Relaxed structures: P4/nmm BiOF(001) on Fm-3m MgO(100)

5 cells of BiOF(001) on 8 of MgO(100), with [2-10] along [001]; the film is strained by +0.4% and +0.4% in the plane and −0.2% along its normal. The learned potential PET-MAD placed the film on the substrate, for up to three pairs of terminations. DFT then relaxed up to 6 Å on each side of the interface, with the rest of the substrate held and the rest of the film rigid, and the same atoms of each slab alone.

The strained slab of P4/nmm BiOF(001) alone (30 Bi, 30 F and 30 O atoms), relaxed in r2SCAN+rVV10:
90
Lattice="5.9181 5.9181 0 -5.9181 5.9181 0 0 0 30.24" pbc="T T F"
F 2.533 3.724 6.847
F -4.403 5.763 6.825
F -1.341 4.904 6.862
F 3.417 6.757 6.862
F 0.248 8.13 6.859
Bi 4.523 4.668 7.644
Bi -2.391 6.899 7.64
Bi -0.034 2.323 7.74
Bi 1.183 5.955 7.651
Bi 2.26 9.46 7.663
O -1.787 2.902 8.935
O 0.567 4.067 8.941
O 5.296 6.462 8.93
O -4.181 7.627 8.926
O -2.972 5.272 9.002
O 2.927 5.271 9.013
O -0.607 6.461 8.975
O 1.768 7.632 8.992
O -1.8 8.834 8.966
O 0.591 10.006 8.958
Bi 2.324 3.479 10.238
Bi -4.815 5.847 10.236
Bi -0.077 8.244 10.243
Bi -1.188 4.692 10.273
Bi 3.52 7.102 10.267
F -0.041 2.29 11.094
F -3.43 3.432 11.115
F 1.129 5.753 11.118
F -2.291 7.069 11.111
F -1.065 10.61 11.107
F 2.371 3.483 12.987
F -1.18 4.667 12.987
F -4.731 5.85 12.987
F 3.555 7.034 12.987
F 0.004 8.218 12.987
Bi -0.003 2.302 13.841
Bi 1.181 5.853 13.841
Bi -2.37 7.037 13.841
Bi 2.365 9.404 13.841
Bi -1.186 10.588 13.841
O -1.776 2.893 15.134
O 0.591 4.077 15.134
O -2.96 5.26 15.134
O 2.959 5.26 15.134
O -0.592 6.444 15.134
O 5.326 6.444 15.134
O -4.143 7.627 15.134
O 1.775 7.627 15.134
O -1.776 8.811 15.134
O 0.591 9.995 15.134
Bi 2.366 3.485 16.427
Bi -1.185 4.668 16.427
Bi -4.735 5.852 16.427
Bi 3.55 7.035 16.427
Bi -0.001 8.219 16.427
F 0 2.302 17.279
F 1.183 5.853 17.279
F -2.367 7.037 17.279
F 2.367 9.404 17.279
F -1.184 10.587 17.279
F 2.473 3.483 19.137
F -1.078 4.667 19.137
F -4.629 5.85 19.137
F 3.656 7.034 19.137
F 0.105 8.217 19.137
Bi -0.092 2.297 20.015
Bi 4.642 4.664 20.015
Bi 1.091 5.848 20.015
Bi -2.46 7.032 20.015
Bi 2.275 9.399 20.015
O -1.808 2.892 21.295
O 0.556 4.077 21.302
O -2.995 5.261 21.302
O 2.926 5.259 21.295
O -0.625 6.443 21.295
O 5.291 6.444 21.302
O -4.176 7.627 21.295
O 1.74 7.628 21.302
O -1.811 8.812 21.302
O 0.559 9.994 21.295
Bi 2.199 3.446 22.602
Bi -1.352 4.629 22.602
Bi -4.903 5.813 22.602
Bi 3.383 6.997 22.602
Bi -0.168 8.18 22.602
F 0.23 2.362 23.43
F -3.321 3.546 23.43
F 1.414 5.913 23.43
F -2.137 7.097 23.43
F -0.954 10.648 23.43
